Relaxed structures: P6/mmm LaCu2(0001) on R-3 CaSnO3(0001)

7 cells of LaCu2(0001) on 4 of CaSnO3(0001), with [5-4-10] along [1-210]; the film is strained by −2.9% and −2.9% in the plane and +4.8% along its normal. The learned potential PET-MAD placed the film on the substrate, for up to three pairs of terminations. DFT then relaxed up to 6 Å on each side of the interface, with the rest of the substrate held and the rest of the film rigid, and the same atoms of each slab alone.

The interface (32 Ca, 42 Cu, 21 La, 96 O and 32 Sn atoms), relaxed in r2SCAN+rVV10:
223
Lattice="11.0071 0 0 -5.5036 9.5325 0 0 0 44.8" pbc="T T F"
Ca 0.001 -0.001 7.229
Ca 5.504 -0.001 7.229
Ca -2.751 4.766 7.229
Ca 2.753 4.766 7.229
O 3.435 0.041 7.896
O 8.938 0.041 7.896
O 1.07 1.768 7.898
O 6.574 1.768 7.898
O 3.75 2.955 7.899
O 9.254 2.955 7.899
O 0.683 4.807 7.896
O 6.187 4.807 7.896
O -1.681 6.534 7.898
O 3.822 6.534 7.898
O 0.999 7.722 7.899
O 6.502 7.722 7.899
Sn 0.001 3.176 8.92
Sn 5.505 3.176 8.92
Sn -2.751 7.942 8.92
Sn 2.753 7.942 8.92
Sn 2.752 1.588 9.135
Sn 8.256 1.588 9.135
Sn 0.001 6.354 9.135
Sn 5.504 6.354 9.135
O -0.977 1.83 10.204
O 4.527 1.83 10.204
O 1.655 3.001 10.206
O 7.159 3.001 10.206
O -0.673 4.697 10.207
O 4.83 4.697 10.207
O -3.729 6.596 10.204
O 1.775 6.596 10.204
O -1.096 7.768 10.206
O 4.407 7.768 10.206
O -3.425 9.463 10.207
O 2.079 9.463 10.207
Ca -2.751 4.765 11.155
Ca 2.753 4.765 11.155
Ca -5.502 9.531 11.155
Ca 0.001 9.531 11.155
Ca 0 3.178 12.033
Ca 5.504 3.178 12.033
Ca -2.752 7.944 12.033
Ca 2.752 7.944 12.033
O 3.876 0.171 12.97
O 9.379 0.171 12.97
O 0.962 1.324 12.97
O 6.465 1.324 12.97
O 3.418 3.271 12.97
O 8.921 3.271 12.97
O 1.124 4.937 12.97
O 6.628 4.937 12.97
O -1.79 6.091 12.97
O 3.713 6.091 12.97
O 0.666 8.037 12.97
O 6.17 8.037 12.97
Sn 2.752 1.589 13.944
Sn 8.255 1.589 13.944
Sn 0 6.355 13.944
Sn 5.504 6.355 13.944
Sn 0 0 14.324
Sn 5.504 0 14.324
Sn -2.752 4.766 14.324
Sn 2.752 4.766 14.324
O 1.79 0.264 15.297
O 7.294 0.264 15.297
O 4.379 1.418 15.297
O 9.883 1.418 15.297
O 2.086 3.084 15.297
O 7.589 3.084 15.297
O -0.962 5.031 15.297
O 4.542 5.031 15.297
O 1.628 6.184 15.297
O 7.131 6.184 15.297
O -0.666 7.85 15.297
O 4.837 7.85 15.297
Ca 0 3.178 16.235
Ca 5.504 3.178 16.235
Ca -2.752 7.944 16.235
Ca 2.752 7.944 16.235
Ca 2.752 1.589 17.118
Ca 8.255 1.589 17.118
Ca 0 6.355 17.118
Ca 5.504 6.355 17.118
O 0.666 1.683 18.055
O 6.17 1.683 18.055
O -1.628 3.348 18.055
O 3.876 3.348 18.055
O 0.962 4.502 18.055
O 6.465 4.502 18.055
O -2.086 6.449 18.055
O 3.418 6.449 18.055
O -4.38 8.114 18.055
O 1.124 8.114 18.055
O -1.79 9.268 18.055
O 3.713 9.268 18.055
Sn 0 0 19.028
Sn 5.504 0 19.028
Sn -2.752 4.766 19.028
Sn 2.752 4.766 19.028
Sn 0 3.178 19.409
Sn 5.504 3.178 19.409
Sn -2.752 7.944 19.409
Sn 2.752 7.944 19.409
O -0.666 1.495 20.382
O 4.838 1.495 20.382
O 1.79 3.442 20.382
O 7.294 3.442 20.382
O -1.124 4.596 20.382
O 4.379 4.596 20.382
O -3.418 6.261 20.382
O 2.086 6.261 20.382
O -0.962 8.208 20.382
O 4.542 8.208 20.382
O -3.876 9.362 20.382
O 1.628 9.362 20.382
Ca 5.507 6.371 21.272
Ca 2.722 1.622 21.369
Ca 8.274 1.564 21.368
Ca -0.023 6.407 21.397
Ca 2.606 4.827 22.12
Ca -5.44 9.521 22.105
Ca -0.076 9.499 22.081
Ca -2.558 4.802 22.166
Sn 5.454 3.378 22.768
O 4.459 5.465 23.195
O 9.182 0.11 23.291
O 0.627 4.883 23.319
O 6.592 1.408 23.358
O 0.929 1.621 23.433
O 3.364 3.033 23.374
O 9.087 2.97 23.396
O -1.72 6.516 23.362
O 6.424 7.783 23.423
O 0.581 7.873 23.43
O 3.567 0.166 23.461
O 6.868 4.705 23.675
Sn 2.709 7.796 23.927
Sn -0.094 3.206 24.378
Sn -2.705 7.971 24.43
Sn 8.22 1.42 24.569
Sn 5.764 6.157 24.595
Sn 2.632 1.658 24.663
Sn -0.079 6.347 24.699
Ca 5.49 0.271 25.169
Ca 3.136 4.853 25.239
Ca 5.307 9.32 25.262
O 2.201 9.143 25.478
O 9.961 1.804 25.632
O 1.575 3.163 25.617
Ca 7.918 4.322 25.588
O 4.407 7.31 25.552
O -3.545 9.486 25.616
O -0.857 4.702 25.686
O -3.594 6.615 25.753
O -1.072 7.814 25.801
O 5.283 4.769 26.046
O 1.493 6.28 25.99
O 4.047 1.709 26.105
O 7.218 2.271 26.104
La 5.455 2.993 27.648
La 1.278 8.111 27.765
La 1.155 4.351 27.858
La 4.955 6.818 27.896
La 2.581 0.457 27.95
La 9.213 1.74 27.981
La -2.186 6.246 27.974
Cu 5.564 9.408 29.515
Cu 7.795 3.544 29.676
Cu 4.009 4.765 29.738
Cu 3.263 8.857 29.721
Cu 4.831 0.879 29.801
Cu 7.143 1.171 29.798
Cu 0.713 2.161 29.754
Cu 3.094 2.617 29.79
Cu -0.891 4.022 29.825
Cu 6.387 5.372 29.806
Cu 2.492 6.554 29.785
Cu -3.814 7.69 29.827
Cu 0.082 6.275 29.863
Cu -1.402 8.181 29.879
La 2.393 0.415 31.815
La 9.455 1.723 31.802
La 5.56 3.1 31.777
La 1.567 4.443 31.808
La -2.304 5.862 31.835
La 4.803 7.158 31.793
La 0.919 8.512 31.799
Cu 4.778 0.844 33.839
Cu 7.136 1.298 33.833
Cu 0.847 2.206 33.839
Cu 3.205 2.66 33.833
Cu 7.923 3.568 33.839
Cu -0.726 4.022 33.833
Cu 3.992 4.93 33.839
Cu 6.35 5.384 33.833
Cu 0.061 6.292 33.839
Cu 2.419 6.745 33.833
Cu -3.87 7.653 33.839
Cu -1.512 8.107 33.833
Cu 3.206 9.015 33.839
Cu -5.443 9.469 33.833
La 2.425 0.396 35.841
La 9.501 1.758 35.841
La 5.57 3.119 35.841
La 1.639 4.481 35.841
La -2.292 5.843 35.841
La 4.784 7.205 35.841
La 0.853 8.567 35.841
Cu 4.786 0.847 37.712
Cu 7.144 1.302 37.711
Cu 0.855 2.209 37.712
Cu 3.213 2.664 37.711
Cu 7.931 3.571 37.712
Cu -0.718 4.026 37.711
Cu 3.999 4.933 37.712
Cu 6.358 5.388 37.711
Cu 0.068 6.295 37.712
Cu 2.427 6.749 37.711
Cu -3.863 7.656 37.712
Cu -1.504 8.111 37.711
Cu 3.213 9.018 37.712
Cu -5.436 9.473 37.711

The strained slab of P6/mmm LaCu2(0001) alone (42 Cu and 21 La atoms), relaxed in r2SCAN+rVV10:
63
Lattice="11.0071 0 0 -5.5036 9.5325 0 0 0 23.04" pbc="T T F"
La 2.396 0.387 6.671
La 9.471 1.748 6.67
La 5.54 3.111 6.669
La 1.608 4.472 6.671
La -2.321 5.835 6.672
La 4.754 7.196 6.67
La 0.822 8.557 6.672
Cu 4.753 0.838 8.432
Cu 7.111 1.297 8.431
Cu 0.822 2.2 8.432
Cu 3.18 2.659 8.432
Cu 7.898 3.562 8.43
Cu -0.751 4.02 8.433
Cu 3.967 4.923 8.431
Cu 6.325 5.382 8.431
Cu 0.036 6.285 8.434
Cu 2.394 6.744 8.433
Cu -3.895 7.647 8.432
Cu -1.537 8.106 8.434
Cu 3.181 9.009 8.431
Cu 5.539 9.467 8.432
La 2.392 0.387 10.43
La 9.468 1.749 10.428
La 5.537 3.111 10.428
La 1.606 4.472 10.43
La -2.326 5.834 10.43
La 4.751 7.196 10.428
La 0.82 8.558 10.43
Cu 4.754 0.845 12.467
Cu 7.112 1.299 12.462
Cu 0.823 2.207 12.467
Cu 3.181 2.66 12.462
Cu 7.899 3.568 12.467
Cu -0.75 4.022 12.462
Cu 3.968 4.93 12.467
Cu 6.326 5.384 12.462
Cu 0.037 6.292 12.467
Cu 2.395 6.746 12.462
Cu -3.894 7.654 12.467
Cu -1.536 8.107 12.462
Cu 3.182 9.015 12.467
Cu -5.468 9.469 12.462
La 2.401 0.396 14.47
La 9.477 1.758 14.47
La 5.546 3.12 14.47
La 1.615 4.482 14.47
La -2.316 5.843 14.47
La 4.76 7.205 14.47
La 0.828 8.567 14.47
Cu 4.761 0.848 16.341
Cu 7.12 1.303 16.34
Cu 0.83 2.21 16.341
Cu 3.189 2.664 16.34
Cu 7.906 3.571 16.341
Cu -0.742 4.026 16.34
Cu 3.975 4.933 16.341
Cu 6.334 5.388 16.34
Cu 0.044 6.295 16.341
Cu 2.403 6.75 16.34
Cu -3.887 7.657 16.341
Cu -1.529 8.111 16.34
Cu 3.189 9.018 16.341
Cu -5.46 9.473 16.34

The interface (32 Ca, 42 Cu, 21 La, 96 O and 32 Sn atoms), relaxed in r2SCAN+rVV10:
223
Lattice="11.0071 0 0 -5.5036 9.5325 0 0 0 44.8" pbc="T T F"
Ca 0.001 -0.001 7.133
Ca 5.504 -0.001 7.133
Ca -2.751 4.766 7.133
Ca 2.753 4.766 7.133
O 3.435 0.041 7.8
O 8.938 0.041 7.8
O 1.07 1.768 7.802
O 6.574 1.768 7.802
O 3.75 2.955 7.803
O 9.254 2.955 7.803
O 0.683 4.807 7.8
O 6.187 4.807 7.8
O -1.681 6.534 7.802
O 3.822 6.534 7.802
O 0.999 7.722 7.803
O 6.502 7.722 7.803
Sn 0.001 3.176 8.824
Sn 5.505 3.176 8.824
Sn -2.751 7.942 8.824
Sn 2.753 7.942 8.824
Sn 2.752 1.588 9.039
Sn 8.256 1.588 9.039
Sn 0.001 6.354 9.039
Sn 5.504 6.354 9.039
O -0.977 1.83 10.109
O 4.527 1.83 10.109
O 1.655 3.001 10.11
O 7.159 3.001 10.11
O -0.673 4.697 10.111
O 4.83 4.697 10.111
O -3.729 6.596 10.109
O 1.775 6.596 10.109
O -1.096 7.768 10.11
O 4.407 7.768 10.11
O -3.425 9.463 10.111
O 2.079 9.463 10.111
Ca -2.751 4.765 11.059
Ca 2.753 4.765 11.059
Ca -5.502 9.531 11.059
Ca 0.001 9.531 11.059
Ca 0 3.178 11.937
Ca 5.504 3.178 11.937
Ca -2.752 7.944 11.937
Ca 2.752 7.944 11.937
O 3.876 0.171 12.874
O 9.379 0.171 12.874
O 0.962 1.324 12.874
O 6.465 1.324 12.874
O 3.418 3.271 12.874
O 8.921 3.271 12.874
O 1.124 4.937 12.874
O 6.628 4.937 12.874
O -1.79 6.091 12.874
O 3.713 6.091 12.874
O 0.666 8.037 12.874
O 6.17 8.037 12.874
Sn 2.752 1.589 13.848
Sn 8.255 1.589 13.848
Sn 0 6.355 13.848
Sn 5.504 6.355 13.848
Sn 0 0 14.228
Sn 5.504 0 14.228
Sn -2.752 4.766 14.228
Sn 2.752 4.766 14.228
O 1.79 0.264 15.202
O 7.294 0.264 15.202
O 4.379 1.418 15.202
O 9.883 1.418 15.202
O 2.086 3.084 15.202
O 7.589 3.084 15.202
O -0.962 5.031 15.202
O 4.542 5.031 15.202
O 1.628 6.184 15.202
O 7.131 6.184 15.202
O -0.666 7.85 15.202
O 4.837 7.85 15.202
Ca 0 3.178 16.139
Ca 5.504 3.178 16.139
Ca -2.752 7.944 16.139
Ca 2.752 7.944 16.139
Ca 2.752 1.589 17.022
Ca 8.255 1.589 17.022
Ca 0 6.355 17.022
Ca 5.504 6.355 17.022
O 0.666 1.683 17.959
O 6.17 1.683 17.959
O -1.628 3.348 17.959
O 3.876 3.348 17.959
O 0.962 4.502 17.959
O 6.465 4.502 17.959
O -2.086 6.449 17.959
O 3.418 6.449 17.959
O -4.38 8.114 17.959
O 1.124 8.114 17.959
O -1.79 9.268 17.959
O 3.713 9.268 17.959
Sn 0 0 18.933
Sn 5.504 0 18.933
Sn -2.752 4.766 18.933
Sn 2.752 4.766 18.933
Sn 0 3.178 19.313
Sn 5.504 3.178 19.313
Sn -2.752 7.944 19.313
Sn 2.752 7.944 19.313
O -0.666 1.495 20.286
O 4.838 1.495 20.286
O 1.79 3.442 20.286
O 7.294 3.442 20.286
O -1.124 4.596 20.286
O 4.379 4.596 20.286
O -3.418 6.261 20.286
O 2.086 6.261 20.286
O -0.962 8.208 20.286
O 4.542 8.208 20.286
O -3.876 9.362 20.286
O 1.628 9.362 20.286
Ca 2.758 1.601 21.23
Ca 8.256 1.589 21.201
Ca 0.007 6.345 21.232
Ca 5.49 6.354 21.233
Ca 0.035 0.013 22.091
Ca 2.751 4.767 22.092
Ca 8.229 4.791 22.09
Ca -0.008 9.499 22.09
O 3.394 0.11 23.008
O 8.992 0.056 23.023
O 6.56 1.719 23.023
O 9.214 2.99 23.016
O -1.607 6.545 23.009
O 6.464 7.651 23.012
O 1.075 1.806 23.063
O 3.673 2.967 23.133
O 6.161 4.799 23.073
O 0.73 4.876 23.128
O 3.853 6.463 23.138
O 1.02 7.705 23.071
Sn -2.753 7.948 24.013
Sn 5.473 3.14 24.136
Sn -0.02 3.228 24.129
Sn 2.8 7.937 24.136
Sn 8.255 1.591 24.273
Sn 2.685 1.554 24.382
Sn 5.571 6.319 24.389
Sn -0.005 6.433 24.384
O -1.072 1.957 25.329
O 7.101 2.863 25.333
O -3.617 6.55 25.304
O -1.109 7.897 25.296
O -3.542 9.399 25.284
O 2.228 9.487 25.333
O 4.39 1.857 25.442
O -0.597 4.801 25.43
O 4.45 7.64 25.447
O 1.59 2.911 25.463
O 4.944 4.692 25.471
O 1.717 6.704 25.468
Ca 2.75 4.77 25.901
Ca 5.646 0.102 25.997
Ca 10.842 0.077 25.993
Ca 8.272 4.591 26.006
Cu -2.765 7.913 27.077
Cu 3.754 2.303 27.706
Cu 1.247 2.834 27.684
Cu 5.181 4.43 27.68
Cu 0.138 5.128 27.732
Cu 4.373 6.866 27.706
Cu 1.823 7.04 27.682
Cu 8.259 1.585 28.299
Cu -2.126 5.952 28.394
Cu -4.772 8.406 28.377
Cu -1.368 9.456 28.37
Cu -0.345 1.144 28.563
Cu 7.43 3.88 28.574
Cu 1.167 9.259 28.564
La 2.754 4.768 29.713
La 5.731 2.087 30.001
La -1.059 3.509 30.006
La 6.514 6.147 30.046
La 3.574 8.695 30.007
La 2.062 0.815 30.064
La -0.323 7.34 30.052
Cu -0.388 1.156 31.94
Cu 8.255 1.592 31.932
Cu 7.444 3.852 31.926
Cu 1.19 9.29 31.924
Cu 4.334 0.216 32.01
Cu 1.202 2.986 32.029
Cu 5.074 4.319 32.019
Cu -1.986 5.674 32.001
Cu 1.979 7.009 32.038
Cu -2.759 7.943 32
Cu 5.898 8.415 32.019
Cu 3.527 2.516 32.065
Cu 0.41 5.221 32.06
Cu 4.305 6.564 32.061
La 1.963 0.685 34.017
La 5.894 2.047 34.017
La -1.181 3.409 34.017
La 2.75 4.771 34.017
La 6.681 6.132 34.017
La -0.395 7.494 34.017
La 3.536 8.856 34.017
Cu 4.33 0.232 36.073
Cu -0.387 1.141 36.078
Cu 8.262 1.594 36.073
Cu 3.544 2.503 36.078
Cu 1.186 2.956 36.073
Cu 7.476 3.865 36.078
Cu 5.117 4.318 36.073
Cu 0.399 5.227 36.078
Cu -1.959 5.68 36.073
Cu 4.331 6.588 36.078
Cu 1.972 7.041 36.073
Cu -2.745 7.95 36.078
Cu 5.903 8.403 36.073
Cu 1.186 9.312 36.078
La 1.971 0.684 37.807
La 5.902 2.046 37.807
La -1.174 3.407 37.807
La 2.757 4.769 37.807
La 6.688 6.131 37.807
La -0.388 7.493 37.807
La 3.543 8.854 37.807

The strained slab of P6/mmm LaCu2(0001) alone (42 Cu and 21 La atoms), relaxed in r2SCAN+rVV10:
63
Lattice="11.0071 0 0 -5.5036 9.5325 0 0 0 23.04" pbc="T T F"
Cu 4.321 0.234 6.637
Cu -0.396 1.139 6.636
Cu 8.252 1.595 6.636
Cu 3.536 2.502 6.637
Cu 1.177 2.955 6.637
Cu 7.466 3.864 6.636
Cu 5.107 4.32 6.637
Cu 0.39 5.223 6.637
Cu -1.968 5.681 6.637
Cu 4.32 6.588 6.637
Cu 1.961 7.042 6.637
Cu -2.755 7.949 6.635
Cu 5.893 8.403 6.637
Cu 1.176 9.311 6.636
La 1.962 0.686 8.535
La 5.894 2.048 8.536
La -1.182 3.409 8.536
La 2.749 4.771 8.536
La 6.68 6.134 8.535
La -0.397 7.495 8.535
La 3.534 8.857 8.536
Cu 4.322 0.232 10.556
Cu -0.398 1.137 10.557
Cu 8.254 1.594 10.558
Cu 3.533 2.499 10.557
Cu 1.178 2.956 10.557
Cu 7.464 3.861 10.557
Cu 5.109 4.318 10.557
Cu 0.388 5.222 10.557
Cu -1.967 5.68 10.556
Cu 4.319 6.584 10.557
Cu 1.964 7.041 10.557
Cu -2.757 7.946 10.557
Cu 5.895 8.403 10.556
Cu 1.174 9.308 10.557
La 1.963 0.683 12.558
La 5.894 2.045 12.558
La -1.182 3.407 12.558
La 2.749 4.769 12.558
La 6.68 6.13 12.558
La -0.396 7.492 12.558
La 3.535 8.854 12.558
Cu 4.33 0.231 14.615
Cu -0.387 1.139 14.619
Cu 8.261 1.592 14.615
Cu 3.544 2.501 14.619
Cu 1.185 2.954 14.615
Cu 7.475 3.863 14.619
Cu 5.116 4.316 14.615
Cu 0.399 5.225 14.619
Cu -1.96 5.678 14.615
Cu 4.33 6.587 14.619
Cu 1.971 7.039 14.615
Cu -2.746 7.948 14.619
Cu 5.902 8.401 14.615
Cu 1.185 9.31 14.619
La 1.97 0.682 16.348
La 5.901 2.044 16.348
La -1.175 3.405 16.348
La 2.756 4.767 16.348
La 6.687 6.129 16.348
La -0.389 7.491 16.348
La 3.542 8.852 16.348
